Relaxed surfaces of Ru6Ti7W (R-3)

Miller indices refer to the conventional cell with roughly a = 11.5 Å, c = 5.3 Å. A slab's termination, or an adsorbate's site, needn't be the most stable one. Unless it was free, the lattice is the bulk crystal's, which may come from another functional.

A (11-20) slab (12 Ru, 14 Ti and 2 W atoms), relaxed in r2SCAN:
28
Lattice="5.3348 0 0 1.7783 6.649 0 0 0 25.4535" pbc="T T F"
Ti 1.761 3.83 7.527
Ru 4.525 3.764 7.586
Ti 5.283 1.427 8.217
Ru 2.591 1.455 8.316
Ru 2.603 5.704 9.03
Ti 5.273 5.7 8.988
W 0.896 3.327 9.869
Ti 3.567 3.321 9.863
Ti 1.777 0.936 10.659
Ru 4.445 0.939 10.661
Ti 1.782 5.243 11.492
Ru 4.446 5.238 11.498
Ru 2.676 2.844 12.324
Ti 5.341 2.844 12.322
Ru 0.88 0.48 13.13
Ti 3.55 0.48 13.132
Ti 3.553 4.731 13.961
Ru 6.223 4.735 13.956
Ti 1.779 2.388 14.794
Ru 4.446 2.386 14.793
Ti 5.324 0.003 15.591
W 4.439 6.646 15.584
Ru 2.732 4.269 16.424
Ti 5.397 4.273 16.465
Ru 0.966 1.869 17.137
Ti 3.608 1.897 17.237
Ti 3.574 6.144 17.926
Ru 6.144 6.21 17.867

A (3-2-12) slab (30 Ru, 35 Ti and 5 W atoms), relaxed in r2SCAN:
70
Lattice="7.5405 0 0 2.5162 12.4402 0 0 0 23.4708" pbc="T T F"
W 5.032 6.229 7.321
Ti 7.539 0.002 7.422
Ti 2.523 1.796 7.429
Ti 5.039 3.565 7.441
Ti 7.578 5.323 7.421
Ti 2.491 7.124 7.415
Ti 5.021 8.897 7.421
Ti 7.547 10.641 7.432
Ru 5.034 0.877 7.532
Ru 7.55 2.675 7.522
Ru 2.554 4.483 7.507
Ru 7.501 7.987 7.5
Ru 2.509 9.79 7.524
Ru 5.049 11.547 7.509
Ti 6.276 1.783 9.548
Ti 6.286 7.111 9.543
Ti 3.776 10.654 9.549
Ti 6.307 12.437 9.544
W 1.261 0.889 9.565
Ru 3.785 2.685 9.566
Ti 1.25 3.567 9.557
Ru 6.273 4.475 9.557
Ti 3.765 5.334 9.557
Ru 1.266 6.222 9.553
Ru 3.785 7.979 9.553
Ti 8.813 8.89 9.55
Ru 6.287 9.774 9.557
Ru 8.791 11.537 9.568
Ti 0.003 -0.001 11.728
Ru 5.042 0.878 11.739
Ti 2.516 1.779 11.735
Ru 7.531 2.679 11.732
Ti 5.03 3.558 11.742
Ru 2.507 4.459 11.727
Ti 7.542 5.336 11.742
Ru 5.016 6.223 11.745
Ti 2.516 7.107 11.734
W 7.545 7.999 11.735
Ti 5.033 8.891 11.737
Ru 2.533 9.775 11.726
Ti 7.547 10.662 11.729
Ru 5.042 11.539 11.744
Ru 1.247 0.873 13.905
Ti 6.297 1.774 13.923
W 3.771 2.669 13.906
Ti 1.242 3.561 13.926
Ru 6.298 4.461 13.902
Ti 3.772 5.344 13.922
Ru 1.262 6.224 13.914
Ti 6.277 7.107 13.92
Ru 3.763 8.019 13.918
Ti 8.803 8.887 13.928
Ru 6.283 9.776 13.917
Ti 3.784 10.663 13.913
Ru 8.816 11.523 13.914
Ti 6.298 12.431 13.914
Ru 5.023 0.882 15.949
Ru 7.539 2.681 15.938
Ru 5.039 6.208 15.947
Ti 2.51 1.762 16.042
Ti 5.034 3.556 16.049
Ru 2.5 4.451 15.962
Ti 7.542 5.357 16.039
Ti 2.527 7.101 16.049
Ru 7.588 8.011 15.971
Ti 7.512 10.675 16.05
Ru 4.995 11.515 15.963
Ti 10.05 12.433 16.03
Ti 5.058 8.873 16.055
W 2.516 9.769 16.149

A (14-50) slab (30 Ru, 35 Ti and 5 W atoms), relaxed in r2SCAN:
70
Lattice="5.3348 0 0 1.7783 17.5917 0 0 0 23.4668" pbc="T T F"
W 2.672 7.534 7.32
Ti 0.015 0.023 7.437
Ti 1.778 2.54 7.414
Ti 3.571 5.015 7.421
Ti 5.34 7.528 7.43
Ti 1.751 10.047 7.438
Ti 3.549 12.539 7.421
Ti 5.329 15.082 7.421
Ru 2.65 0.016 7.512
Ru 4.455 2.511 7.521
Ru 0.946 5.036 7.508
Ru 4.393 10.023 7.53
Ru 6.222 12.553 7.514
Ru 2.657 15.097 7.511
Ti 3.555 1.259 9.537
Ti 5.33 3.766 9.545
Ru 4.427 6.288 9.55
Ti 1.776 13.825 9.541
Ti 3.554 16.352 9.542
Ru 0.896 1.26 9.554
Ru 2.662 3.776 9.554
Ti 1.781 6.276 9.561
Ru 0.908 8.772 9.559
Ti 3.558 8.794 9.562
Ru 2.659 11.289 9.573
Ti 5.34 11.296 9.556
W 4.445 13.823 9.559
Ru 6.228 16.358 9.559
Ti 5.33 0 11.73
Ti 1.778 2.513 11.733
W 4.446 2.513 11.733
Ru 0.896 5.039 11.724
Ti 3.562 5.027 11.736
Ru 2.679 7.534 11.732
Ti 5.339 7.531 11.742
Ti 1.782 10.053 11.742
Ru 4.448 10.053 11.723
Ti 3.552 12.565 11.725
Ru 6.222 12.565 11.744
Ru 2.656 15.084 11.735
Ti 5.331 15.087 11.725
Ru 4.439 17.579 11.743
Ru 0.895 1.25 13.913
Ti 3.562 1.26 13.922
Ru 2.66 3.766 13.913
Ti 5.336 3.767 13.929
Ti 1.781 6.266 13.925
Ru 4.442 6.26 13.907
W 0.89 8.795 13.908
Ti 3.558 8.793 13.926
Ru 2.676 11.329 13.894
Ti 5.329 11.322 13.911
Ti 1.777 13.824 13.905
Ru 4.427 13.846 13.908
Ti 3.554 16.342 13.906
Ru 6.243 16.33 13.917
Ru 4.436 2.515 15.945
Ru 6.277 12.595 15.937
Ti 5.321 0.011 16.046
Ru 0.906 5.01 15.955
Ti 3.541 5.003 16.03
Ru 2.678 7.521 15.956
Ti 5.341 7.536 16.046
Ti 1.785 10.079 16.046
Ru 4.448 10.065 15.952
Ti 3.584 12.571 16.029
Ti 5.329 15.09 16.037
Ru 4.389 17.582 15.959
Ti 1.779 2.486 16.052
W 2.663 15.084 16.146

A (10-10) slab (24 Ru, 28 Ti and 4 W atoms), relaxed in r2SCAN with the first 20 atoms held:
56
Lattice="5.3348 0 0 0 11.5165 0 0 0 27.5789" pbc="T T F"
Ti 3.559 8.232 11.649
Ru 0.897 8.236 11.654
Ti 0.002 10.691 12.119
Ru 2.675 10.693 12.113
Ti 1.776 1.648 12.594
Ru 4.438 1.654 12.593
Ru 0.897 4.104 13.08
Ti 3.559 4.11 13.079
Ru 2.66 6.582 13.56
Ti 5.332 6.583 13.554
Ti 1.776 9.043 14.024
Ru 4.438 9.039 14.019
W 0.889 0 14.499
Ti 3.557 0 14.499
Ti 0.002 2.474 14.974
Ru 2.675 2.478 14.979
Ti 1.781 4.933 15.444
Ru 4.453 4.935 15.438
Ru 0.882 7.413 15.918
Ti 3.554 7.407 15.919
Ti 3.578 9.06 7.536
Ru 0.822 9.174 7.581
W 2.687 0.018 7.834
Ti 0.014 11.506 7.906
Ti 1.768 2.47 8.382
Ru 4.407 2.433 8.451
Ti 3.575 4.941 8.808
Ru 0.934 4.914 8.904
Ti 0.06 7.382 9.232
Ru 2.719 7.429 9.281
Ti 1.773 9.87 9.771
Ru 4.421 9.883 9.771
Ru 0.909 0.815 10.222
Ti 3.562 0.836 10.225
Ti 0 3.294 10.69
Ru 2.663 3.278 10.702
Ti 1.783 5.751 11.157
W 4.44 5.754 11.162
Ti 0.005 9.871 16.42
Ru 2.683 9.864 16.423
Ti 1.778 0.809 16.901
Ru 4.435 0.815 16.883
Ru 0.874 3.265 17.336
Ti 3.547 3.262 17.356
Ti 0.003 5.749 17.808
W 2.671 5.752 17.8
Ru 4.383 8.235 18.298
Ti 1.708 8.235 18.355
Ru 0.818 10.733 18.663
Ti 3.539 10.665 18.763
Ru 2.659 1.648 19.125
Ti 5.306 1.63 19.189
Ru 4.433 4.104 19.582
Ti 1.749 4.124 19.673
Ru 0.971 6.5 20.009
Ti 3.544 6.587 20.049

A (10-11) slab (18 Ru, 21 Ti and 3 W atoms), relaxed in r2SCAN with the first 16 atoms held:
42
Lattice="6.8827 0 0 -2.7522 6.3085 0 0 0 28.5204" pbc="T T F"
Ru 0.675 5.555 11.742
Ti 5.505 0.905 12.074
Ru 0.683 2.547 12.398
Ti 2.752 4.203 12.746
Ru -2.062 5.86 13.094
Ti 2.751 1.193 13.418
Ru 4.829 2.852 13.75
Ti -0.007 4.505 14.092
Ru 2.061 6.168 14.422
Ti -0.006 1.497 14.758
W 2.063 3.151 15.098
Ti 4.132 4.804 15.439
Ru 2.065 0.134 15.774
Ti 4.133 1.797 16.104
Ru -0.703 3.449 16.446
Ti 1.375 5.109 16.778
Ti 0.035 3.052 7.592
Ru 2.069 4.614 7.915
Ti -2.701 6.223 8.082
Ru 1.923 1.628 8.475
Ti 4.011 3.269 8.72
Ru -0.721 4.9 9.04
Ti 4.108 0.267 9.317
Ru -0.72 1.954 9.674
Ti 1.367 3.598 10.106
W 3.45 5.261 10.384
Ti 1.384 0.609 10.728
Ru 3.458 2.238 11.055
Ti -1.376 3.904 11.404
Ru 6.196 0.439 17.128
Ti 1.37 2.084 17.461
Ru 3.43 3.735 17.784
Ti -1.38 5.383 18.121
Ru 3.407 0.746 18.462
Ti 5.51 2.422 18.793
Ru 0.729 4.057 19.133
Ti 2.778 5.703 19.466
W 0.683 1.108 19.934
Ti 2.787 2.749 20.105
Ru 4.803 4.421 20.284
Ti 0.053 6.027 20.68
Ru 4.891 1.354 20.858

A (02-21) slab (18 Ru, 21 Ti and 3 W atoms), relaxed in r2SCAN with the first 16 atoms held:
42
Lattice="7.5405 0 0 -1.254 7.4355 0 0 0 25.4235" pbc="T T F"
Ru 6.294 4.882 10.767
Ti 1.257 4.04 11.013
Ru 3.781 3.197 11.275
Ti 6.282 2.343 11.54
W 1.258 1.488 11.799
Ti 3.775 0.634 12.057
Ru 5.022 7.215 12.322
Ti 0.005 6.371 12.585
Ru 2.509 5.53 12.83
Ti 5.035 4.678 13.098
Ru -0.003 3.834 13.369
Ti 2.516 2.976 13.62
Ru 5.036 2.119 13.872
Ti -0.003 1.275 14.143
Ru 2.523 0.422 14.41
Ti 3.774 7.016 14.656
Ti 6.353 1.018 7.552
Ru 1.241 0.029 7.853
Ti 2.476 6.782 7.972
W 4.976 6 8.131
Ti 0.003 5.051 8.433
Ru 2.489 4.353 8.774
Ti 4.979 3.445 9.009
Ru -0.068 2.538 9.198
Ti 2.453 1.74 9.395
Ru 5.008 0.856 9.698
Ti -1.243 7.413 10.008
Ru 1.272 6.586 10.264
Ti 3.758 5.751 10.525
Ru 6.301 6.174 14.896
Ti 1.236 5.331 15.178
W 3.779 4.458 15.401
Ti 6.334 3.588 15.746
Ru 1.324 2.736 15.959
Ti 3.841 1.887 16.252
Ru 6.35 0.989 16.404
Ti 1.276 0.214 16.728
Ru 2.556 6.721 16.898
Ti 5.039 5.942 17.212
Ru -0.044 5.197 17.326
Ti 2.56 4.199 17.617
Ru 4.979 3.462 17.813

A (21-30) slab (54 Ru, 63 Ti and 9 W atoms), relaxed in r2SCAN:
126
Lattice="5.3348 0 0 0 30.4697 0 0 0 24.8135" pbc="T T F"
Ti 1.851 0.072 7.478
W 4.519 4.331 7.484
Ti 1.949 4.353 7.521
Ti 1.839 8.692 7.514
Ti 1.834 13.033 7.521
Ti 1.832 17.427 7.525
Ti 1.821 21.781 7.504
Ti 1.864 26.056 7.497
Ru 4.409 0.008 7.605
Ru 4.381 8.695 7.579
Ru 4.375 13.027 7.593
Ru 4.386 17.41 7.598
Ru 4.446 21.777 7.582
Ru 4.449 26.15 7.603
Ru 0.925 2.192 8.641
Ru 0.935 6.522 8.627
Ti 3.589 6.549 8.641
Ru 0.964 10.868 8.617
Ti 3.602 10.868 8.58
Ru 0.966 15.23 8.606
Ti 3.623 15.226 8.574
Ru 0.968 19.567 8.625
Ti 3.616 19.597 8.578
Ti 3.634 23.933 8.616
Ru 0.971 23.964 8.649
W 0.874 28.301 8.553
Ti 3.51 28.307 8.631
Ti 3.583 2.169 8.685
Ru 2.629 0.009 9.911
Ti 5.315 0.003 9.891
Ru 2.676 4.355 9.907
Ti 5.33 4.364 9.89
Ru 2.635 8.704 9.882
Ti 5.306 8.704 9.875
Ru 2.627 13.04 9.89
Ti 5.293 13.04 9.88
Ru 2.637 17.416 9.893
Ti 5.297 17.411 9.884
W 2.657 21.765 9.896
Ti 5.33 21.758 9.897
Ru 2.644 26.123 9.902
Ti 5.316 26.13 9.902
Ru 4.443 2.182 11.15
Ti 1.764 6.535 11.147
Ru 4.426 6.531 11.139
Ti 1.763 10.879 11.128
Ru 4.417 10.885 11.126
Ti 1.776 15.227 11.111
W 4.436 15.226 11.136
Ti 1.773 19.566 11.13
Ru 4.435 19.566 11.15
Ti 1.774 23.962 11.144
Ti 1.763 2.179 11.163
Ru 4.442 23.958 11.152
Ti 1.76 28.297 11.157
Ru 4.44 28.297 11.153
Ru 0.88 0.001 12.405
Ti 3.556 0.004 12.404
Ru 0.891 4.371 12.404
Ti 3.565 4.365 12.408
W 0.889 8.706 12.407
Ti 3.557 8.706 12.407
Ru 0.887 13.04 12.41
Ti 3.548 13.047 12.406
Ru 0.898 17.411 12.408
Ti 3.557 17.408 12.409
Ru 0.877 21.754 12.408
Ti 3.545 21.759 12.391
Ru 0.901 26.127 12.406
Ti 3.568 26.122 12.423
Ti 0.003 2.184 13.702
W 2.677 2.185 13.678
Ti 0.015 6.532 13.685
Ru 2.696 6.526 13.687
Ti 0.014 10.877 13.667
Ru 2.687 10.88 13.674
Ti 0.015 15.233 13.65
Ru 2.67 15.23 13.664
Ti 0.018 19.584 13.656
Ru 2.673 19.584 13.66
Ti 0.004 23.919 13.669
Ru 2.671 23.923 13.661
Ti 0.005 28.315 13.684
Ru 2.678 28.315 13.664
Ti 1.816 0.001 14.929
Ti 1.82 4.371 14.934
Ru 4.486 4.372 14.924
Ti 1.807 8.707 14.938
Ru 4.478 8.707 14.932
Ti 1.783 13.047 14.923
Ru 4.437 13.056 14.907
Ti 1.798 17.408 14.922
Ru 4.484 17.402 14.902
Ti 1.797 21.751 14.911
Ru 4.469 21.758 14.911
Ti 1.783 26.123 14.916
W 4.456 26.116 14.918
Ru 4.477 30.465 14.921
Ti 3.53 15.242 16.128
Ru 0.812 2.182 16.208
Ti 3.49 2.186 16.24
Ru 0.814 6.543 16.197
Ti 3.511 6.543 16.234
Ru 0.843 10.89 16.186
Ti 3.525 10.863 16.173
Ru 0.853 15.219 16.173
Ti 3.603 19.574 16.183
Ru 0.808 23.917 16.165
Ti 3.479 23.948 16.197
Ru 0.81 28.314 16.188
Ti 3.497 28.284 16.235
W 0.905 19.58 16.261
Ru 2.727 0.001 17.216
Ru 2.738 4.384 17.221
Ru 2.732 8.716 17.235
Ru 2.704 17.403 17.209
Ru 2.664 21.731 17.211
Ru 2.667 26.104 17.232
Ti 5.279 4.379 17.292
Ti 5.274 8.72 17.299
W 2.594 13.081 17.33
Ti 5.164 13.059 17.293
Ti 5.262 17.339 17.335
Ti 5.249 21.825 17.317
Ti 5.292 26.1 17.309
Ti 5.281 30.454 17.289

A (07-72) slab (54 Ru, 63 Ti and 9 W atoms), relaxed in r2SCAN:
126
Lattice="11.5165 0 0 0 14.1124 0 0 0 24.8116" pbc="T T F"
Ti 3.235 1.327 7.536
W 5.701 2.332 7.46
Ti 8.117 3.32 7.531
Ti 1.586 5.357 7.525
Ti 6.547 7.4 7.5
Ti 11.485 9.307 7.483
Ti 4.889 11.413 7.518
Ti 9.778 13.478 7.478
Ru 0.841 0.318 7.582
Ru 10.751 4.404 7.598
Ru 4.113 6.407 7.598
Ru 9.104 8.401 7.599
Ru 2.489 10.456 7.583
Ru 7.465 12.48 7.59
Ru 9.786 1.657 8.639
Ti 0.754 2.669 8.598
Ru 3.252 3.679 8.629
Ti 5.719 4.713 8.633
Ru 8.163 5.678 8.635
Ti 10.64 6.693 8.608
Ru 1.574 7.698 8.636
Ti 4.064 8.726 8.596
Ru 6.518 9.748 8.621
Ti 9.038 10.747 8.586
W 11.507 11.753 8.554
Ti 2.475 12.771 8.596
Ru 4.906 13.778 8.623
Ti 7.37 0.656 8.655
Ti 0.022 0.001 9.88
Ru 2.502 1.022 9.891
Ti 4.954 2.031 9.906
Ru 7.396 3.028 9.902
Ti 9.886 4.042 9.883
Ru 0.848 5.061 9.894
Ti 3.297 6.064 9.887
W 5.777 7.078 9.896
Ti 8.262 8.086 9.893
Ru 10.723 9.08 9.904
Ti 1.659 10.102 9.885
Ru 4.136 11.113 9.88
Ti 6.621 12.108 9.883
Ru 9.074 13.115 9.914
Ru 6.592 0.35 11.148
W 0.005 2.357 11.137
Ti 2.476 3.366 11.127
Ru 9.877 6.388 11.138
Ti 0.827 7.408 11.14
Ru 3.29 8.427 11.138
Ti 5.769 9.432 11.135
Ru 8.259 10.429 11.141
Ti 10.702 11.428 11.131
Ru 1.654 12.441 11.141
Ti 4.121 13.45 11.139
Ti 9.05 1.344 11.153
Ru 4.945 4.369 11.152
Ti 7.421 5.379 11.154
Ti 1.643 0.672 12.407
Ru 4.097 1.681 12.402
Ti 6.575 2.689 12.429
Ru 9.035 3.698 12.411
Ti 0 4.71 12.406
Ru 2.482 5.722 12.401
Ti 4.941 6.731 12.383
Ru 7.42 7.739 12.409
Ti 9.873 8.748 12.405
Ru 0.822 9.764 12.396
Ti 3.279 10.767 12.405
W 5.758 11.766 12.406
Ti 8.237 12.765 12.407
Ru 10.694 13.768 12.415
Ru 8.227 0.993 13.673
Ti 10.689 2.012 13.672
Ru 1.639 3.032 13.674
Ti 4.096 4.041 13.658
Ru 6.571 5.051 13.659
Ti 9.041 6.054 13.684
W 11.511 7.063 13.675
Ti 2.466 8.076 13.659
Ru 4.924 9.07 13.664
Ti 7.396 10.083 13.673
Ru 9.862 11.091 13.67
Ti 0.814 12.105 13.68
Ru 3.257 13.103 13.671
Ti 5.748 14.1 13.676
Ru 0.793 0.34 14.908
Ti 3.254 1.334 14.919
W 5.739 2.342 14.915
Ti 8.22 3.356 14.924
Ru 10.669 4.359 14.918
Ti 1.631 5.378 14.928
Ru 4.121 6.392 14.909
Ti 6.563 7.389 14.905
Ru 9.015 8.398 14.921
Ti 11.494 9.419 14.932
Ru 2.442 10.417 14.898
Ti 4.896 11.424 14.929
Ru 7.381 12.42 14.931
Ti 9.858 13.43 14.926
Ti 7.452 0.694 16.216
Ru 9.942 1.722 16.175
Ti 0.877 2.727 16.203
Ru 3.354 3.742 16.177
Ti 5.797 4.706 16.179
Ru 8.264 5.741 16.183
Ti 10.763 6.751 16.213
Ru 1.731 7.762 16.172
Ti 4.147 8.764 16.157
Ru 6.611 9.754 16.189
Ti 9.042 10.762 16.215
Ti 2.478 12.785 16.225
Ru 4.998 13.784 16.19
W 0.01 11.78 16.257
Ru 2.413 1.019 17.213
Ru 7.403 3.012 17.214
Ru 0.766 5.015 17.214
Ru 10.675 9.102 17.23
Ru 4.052 11.053 17.222
Ru 9.027 13.076 17.228
Ti 0.032 0.113 17.328
Ti 4.97 2.019 17.312
Ti 9.931 4.063 17.286
Ti 3.399 6.1 17.28
Ti 8.282 8.093 17.276
Ti 1.739 10.054 17.334
Ti 6.628 12.119 17.294
W 5.815 7.088 17.352

A (3-1-21) slab (24 Ru, 28 Ti and 4 W atoms), relaxed in r2SCAN with the first 20 atoms held:
56
Lattice="6.8827 0 0 -1.3739 9.6394 0 0 0 26.8377" pbc="T T F"
Ti 1.377 1.177 11.331
Ru 6.192 2.857 11.561
Ti 4.137 4.527 11.771
W 2.067 6.2 11.988
Ti -0.002 7.873 12.205
Ru 4.826 9.543 12.415
Ti 4.132 1.582 12.644
Ru 2.07 3.237 12.87
Ti -0.002 4.923 13.092
Ru 4.833 6.597 13.31
Ti 2.757 8.266 13.527
Ru 2.054 0.296 13.744
Ti 0.006 1.97 13.962
Ru 4.818 3.656 14.184
Ti 2.756 5.311 14.41
Ru 0.688 6.99 14.639
Ti 5.516 8.66 14.849
W 4.82 0.693 15.067
Ti 2.75 2.366 15.284
Ru 0.695 4.036 15.494
Ti 5.404 9.624 7.534
Ru 4.775 1.718 7.831
Ti 2.845 3.354 7.904
Ru 0.643 4.963 8.241
Ti 5.492 6.597 8.346
Ru 3.576 8.355 8.561
Ti 2.804 0.393 8.708
W 0.688 2.035 8.83
Ti 5.515 3.737 9.121
Ru 3.498 5.38 9.344
Ti 1.415 7.046 9.512
Ru -0.655 8.733 9.749
Ti 5.499 0.792 10.04
Ru 3.408 2.468 10.241
Ti 1.356 4.142 10.444
Ru -0.706 5.828 10.678
Ti 4.131 7.495 10.891
Ru 2.049 9.168 11.092
Ti 5.518 5.703 15.731
Ru 3.466 7.355 15.937
Ti 1.391 9.027 16.174
Ru 0.717 1.06 16.373
Ti 5.526 2.749 16.608
Ru 3.484 4.434 16.815
Ti 1.379 6.126 17.036
Ru -0.74 7.773 17.28
Ti 4.07 9.477 17.532
Ru 3.39 1.518 17.715
Ti 1.372 3.149 17.911
W -0.668 4.901 18.252
Ti 4.119 6.542 18.326
Ru 2.058 8.169 18.388
Ti 1.336 0.234 18.659
Ru 6.256 1.924 18.795
Ti 4.064 3.599 19.121
Ru 2.039 5.176 19.18

A (12-32) slab (30 Ru, 35 Ti and 5 W atoms), relaxed in r2SCAN:
70
Lattice="7.5405 0 0 -2.5162 12.4402 0 0 0 25.314" pbc="T T F"
Ti 1.343 4.027 7.548
Ru 3.865 10.295 7.629
Ti 0.074 6.9 7.789
Ru 5.031 0.749 7.885
Ti -1.26 9.734 8.094
Ru 3.736 3.483 8.172
W 2.449 6.184 8.219
Ti 7.482 0.044 8.318
Ti 6.195 2.775 8.635
Ru 1.159 8.913 8.626
Ti 4.966 5.547 8.965
Ru -0.105 11.768 8.985
Ru 1.208 2.197 9.247
Ti 3.768 8.404 9.188
Ru 0.002 4.967 9.523
Ti 2.495 11.164 9.475
Ti 3.72 1.503 9.831
Ru -1.287 7.741 9.821
Ti 2.506 4.301 10.221
Ru 5.03 10.531 10.199
W 6.274 0.887 10.486
Ti 1.27 7.121 10.487
Ru 5.033 3.698 10.79
Ti 0.013 9.918 10.791
Ti 1.259 0.237 11.096
Ru 3.773 6.477 11.078
Ti 0.009 3.047 11.418
Ru 2.536 9.272 11.409
Ti 6.281 5.847 11.733
Ru 1.253 12.048 11.746
Ru 2.509 2.407 12.037
Ti 5.022 8.635 12.018
Ru 1.26 5.202 12.348
Ti 3.753 11.414 12.331
Ti 5.024 1.779 12.657
W -0.004 7.999 12.657
Ti 3.779 4.584 12.983
Ru -1.268 10.796 12.966
Ru -0.001 1.151 13.277
Ti 2.51 7.363 13.296
Ru 6.279 3.95 13.568
Ti 1.251 10.151 13.581
Ti 2.499 0.511 13.896
Ru 4.997 6.725 13.906
Ti 1.249 3.32 14.218
Ru 3.76 9.521 14.236
Ti -0.021 6.08 14.523
Ru 2.5 12.3 14.524
W 3.774 2.671 14.828
Ti -1.279 8.877 14.827
Ru 2.503 5.467 15.115
Ti 5.026 11.696 15.093
Ti 6.329 2.054 15.483
Ru 1.279 8.257 15.493
Ti 5.037 4.834 15.839
Ru -0.011 11.031 15.791
Ru 1.3 1.361 16.067
Ti 3.764 7.594 16.126
Ru 0.097 4.23 16.329
Ti 2.566 10.451 16.349
Ti 3.853 0.783 16.679
Ru -1.167 7.085 16.688
Ti 2.567 3.514 16.996
Ru 6.312 0.075 17.142
W 5.084 9.814 17.095
Ti 1.251 6.264 17.22
Ru 5.017 2.809 17.429
Ti -0.083 9.098 17.525
Ru 3.668 5.703 17.685
Ti -1.351 11.971 17.766

A (40-41) slab (30 Ru, 35 Ti and 5 W atoms), relaxed in r2SCAN with the first 26 atoms held:
70
Lattice="9.7368 0 0 2.9261 9.2867 0 0 0 25.8753" pbc="T T F"
Ti 3.892 0.81 10.916
Ru 3.883 5.921 11.08
Ti 0.971 1.736 11.237
Ru 10.711 6.834 11.417
Ti 7.794 2.649 11.564
Ru 7.794 7.767 11.729
Ti 4.868 3.57 11.888
Ru 4.869 8.66 12.047
Ti 1.943 4.492 12.211
Ru 8.762 0.306 12.359
Ti 8.765 5.405 12.539
Ru 5.853 1.22 12.696
Ti 5.845 6.33 12.859
W 2.92 2.141 13.017
Ti 2.921 7.239 13.175
Ru 9.723 3.062 13.339
Ti 9.737 8.164 13.496
Ru 6.814 3.976 13.676
Ti 6.823 9.077 13.823
Ru 3.897 4.909 13.988
Ti 0.971 0.712 14.147
Ru 10.709 5.802 14.306
Ti 7.782 1.634 14.47
Ru 7.791 6.735 14.618
Ti 4.868 2.547 14.798
Ru 4.882 7.649 14.955
Ti 2.975 9.198 7.509
Ti 6.812 0.849 7.801
Ru 9.774 5.117 7.779
Ti 3.829 1.644 8.129
Ru 6.708 6.074 8.06
Ru 3.834 7.043 8.35
Ti 0.929 2.874 8.421
W 10.692 7.879 8.436
Ti 7.769 3.811 8.634
Ru 7.844 8.89 8.812
Ti 4.885 4.658 8.978
Ru 1.916 0.485 9.129
Ti 1.963 5.538 9.279
Ru 8.765 1.341 9.389
Ti 8.746 6.437 9.626
Ru 5.836 2.26 9.721
Ti 5.843 7.39 9.919
Ru 2.917 3.169 10.045
Ti 2.921 8.262 10.315
Ru 9.74 4.069 10.448
Ti 9.742 9.187 10.616
W 6.813 4.993 10.759
Ti 1.955 3.492 15.091
W 11.698 8.571 15.276
Ti 8.753 4.394 15.408
Ru 5.831 0.227 15.577
Ti 5.845 5.275 15.731
Ru 2.913 1.111 15.976
Ti 2.931 6.18 16.147
Ru 9.732 2.031 16.306
Ti 9.749 7.144 16.393
Ru 6.841 2.913 16.592
Ti 6.801 8.099 16.725
Ru 3.867 3.762 16.868
Ti 3.885 8.871 17.083
Ru 10.568 4.694 17.216
Ti 7.807 0.477 17.384
Ti 4.932 1.521 17.629
W 7.753 5.807 17.57
Ru 5.1 6.465 17.632
Ti 1.973 2.646 17.867
Ru 11.759 7.51 17.969
Ti 8.663 3.401 18.185
Ru 8.742 8.45 18.228

A (13-41) slab (30 Ru, 35 Ti and 5 W atoms), relaxed in r2SCAN with the first 26 atoms held:
70
Lattice="7.5405 0 0 1.2622 11.0305 0 0 0 26.8489" pbc="T T F"
Ti 7.552 9.458 11.226
Ru 2.523 1.863 11.415
Ti 6.291 5.297 11.58
Ru 2.513 8.751 11.761
Ti 5.028 1.15 11.925
Ru 1.252 4.579 12.112
Ti 5.032 8.025 12.281
Ru 7.551 0.44 12.451
Ti 3.775 3.869 12.638
Ru 7.552 7.298 12.802
Ti 3.774 10.752 12.983
Ru 6.279 3.156 13.148
Ti 2.513 6.591 13.337
W 6.291 10.031 13.509
Ti 1.265 2.44 13.682
Ru 5.04 5.875 13.871
Ti 1.267 9.309 14.035
Ru 3.767 1.733 14.216
Ti 7.544 5.162 14.38
Ru 3.768 8.591 14.567
Ti 6.286 1.006 14.737
Ru 2.527 4.452 14.907
Ti 6.291 7.881 15.094
Ru 1.265 0.28 15.258
Ti 5.028 3.734 15.439
Ru 1.255 7.168 15.604
Ti 0.045 0.002 7.531
Ru 3.586 3.468 7.805
Ti 7.657 6.877 7.888
Ti 6.243 2.786 8.132
Ru 3.765 10.402 8.102
Ru 2.416 6.146 8.413
W 1.249 2.06 8.5
Ti 6.192 9.628 8.508
Ti 4.954 5.447 8.804
Ru 1.189 8.907 8.931
Ti 3.767 1.302 9.116
Ru 7.444 4.707 9.258
Ti 3.701 8.168 9.391
Ru 6.287 0.587 9.597
Ti 2.484 4.025 9.85
Ru 6.299 7.462 9.927
Ti 2.549 10.889 10.2
Ru 5.042 3.286 10.351
Ti 1.259 6.728 10.563
Ru 5.054 10.167 10.694
Ti 7.541 2.574 10.887
W 3.789 6.028 11.053
Ti 5.034 10.609 15.785
W 7.53 2.994 15.972
Ti 3.763 6.461 16.14
Ru 7.541 9.905 16.359
Ti 2.519 2.292 16.463
Ru 6.273 5.74 16.673
Ti 2.558 9.193 16.79
Ru 5.033 1.571 17.096
Ti 1.295 4.996 17.156
Ru 5.069 8.421 17.416
Ti 7.598 0.865 17.618
Ru 3.865 4.339 17.764
Ti 7.568 7.75 17.857
Ru 2.619 0.176 18.052
Ti 6.359 3.587 18.228
W 2.46 7.049 18.478
Ti 6.211 10.377 18.522
Ru 1.307 2.906 18.608
Ti 5.115 6.302 18.849
Ru 1.568 9.481 18.879
Ti 3.665 2.146 19.106
Ru 7.756 5.59 19.194
